Relaxed structures from a DFT study of the aqueous cleavage of the Ge-H bond of Ge(SiH3)(OH)2-H (a cluster model of SiGe) by F⁻; 3 further explicit waters

They can include metastable forms and fragments. Learned potentials proposed many of the starting structures.

The reactants' complex (1 F, 1 Ge, 12 H, 5 O and 1 Si atoms, charge -1, singlet), relaxed in B3LYP-D4 in a continuum of water:
20
pbc="F F F"
O 1.118 1.254 -0.297
Ge -0.215 0.948 -1.501
O -1.666 0.434 -0.556
Si 0.45 -0.782 -3.025
H -0.563 2.335 -2.062
F -0.966 -1.521 1.019
O -1.14 -0.02 3.12
O 1.586 -1.234 0.763
O 0.164 2.271 2.142
H 0.604 -1.414 0.851
H -1.444 -0.352 0.02
H 1.739 -0.421 -3.668
H 0.607 -2.053 -2.276
H -0.594 -0.947 -4.068
H -1.109 -0.627 2.324
H -2.081 0.15 3.27
H 1.423 0.387 0.075
H 1.904 -1.864 0.101
H 0.494 1.968 1.267
H -0.311 1.488 2.502

The products' complex (1 F, 1 Ge, 12 H, 5 O and 1 Si atoms, charge -1, singlet), relaxed in B3LYP-D4 in a continuum of water:
20
pbc="F F F"
O 1.319 -0.147 -0.308
Ge 0.076 -0.201 1.128
O -0.983 -1.411 0.24
Si -0.431 2.133 1.159
H 2.281 -3.173 -0.982
F -1.214 -0.374 2.629
O 1.298 -1 2.222
O -2.001 -0.12 -2.031
O 0.495 1.085 -2.545
H 1.646 -1.03 -0.54
H -1.716 -1.652 0.829
H 0.338 2.89 0.138
H -1.882 2.307 0.898
H -0.114 2.678 2.503
H 0.87 -1.166 3.077
H -1.194 0.372 -2.298
H -1.705 -0.616 -1.235
H 0.843 0.652 -1.715
H 1.545 -3.264 -0.81
H 0.529 2.036 -2.361

An intermediate (1 F, 1 Ge, 12 H, 5 O and 1 Si atoms, charge -1, singlet), relaxed in B3LYP-D4 in a continuum of water:
20
pbc="F F F"
O -0.421 -1.056 1.068
Ge -0.107 -1.049 -0.744
O 1.789 -1.162 -0.508
Si -0.145 1.075 -1.822
H -0.306 -2.433 -1.385
F -2.217 -0.85 -1
O 0.686 1.276 2.117
O 3.024 0.942 0.583
O -3.335 -0.92 1.319
H -3.048 -0.845 0.368
H 2.056 -2.007 -0.113
H -0.963 2.013 -1.013
H 1.215 1.655 -1.985
H -0.758 0.945 -3.169
H 1.536 1.282 1.625
H 0.249 0.454 1.794
H 2.601 0.144 0.154
H 3.117 1.587 -0.134
H -1.378 -1.03 1.27
H -3.596 -0.023 1.577

An intermediate (1 F, 1 Ge, 12 H, 5 O and 1 Si atoms, charge -1, singlet), relaxed in B3LYP-D4 in a continuum of water:
20
pbc="F F F"
O -1.002 0.696 -1.591
Ge -0.688 1.348 0.024
O -1.12 0.19 1.306
Si -1.469 3.57 0.431
H -0.247 -1.545 -1.927
F 1.134 1.39 0.117
O 1.897 -2.749 1.09
O -0.816 -2.339 0.413
O 2.084 -1.032 -1.04
H -0.676 -0.285 -1.725
H -1.022 -0.76 1.008
H -1.024 3.957 1.789
H -0.871 4.446 -0.601
H -2.946 3.555 0.335
H 2.065 -2.111 0.35
H 2.13 -2.263 1.896
H -0.633 -2.079 -0.539
H 0.075 -2.585 0.751
H 1.191 -1.251 -1.44
H 1.938 -0.151 -0.649

A reactant or product on its own (1 F, 1 Ge, 5 H, 2 O and 1 Si atoms, singlet), relaxed in B3LYP-D4 in a continuum of water:
10
pbc="F F F"
O 2.131 -0.605 -0.265
Ge 0.575 0.256 -0.428
O 1.147 1.914 -0.097
F 0.268 0.257 -2.2
Si -1.381 -0.589 0.675
H 2.027 -1.571 -0.254
H 0.423 2.56 -0.043
H -1.614 -1.95 0.143
H -1.088 -0.604 2.125
H -2.489 0.333 0.343
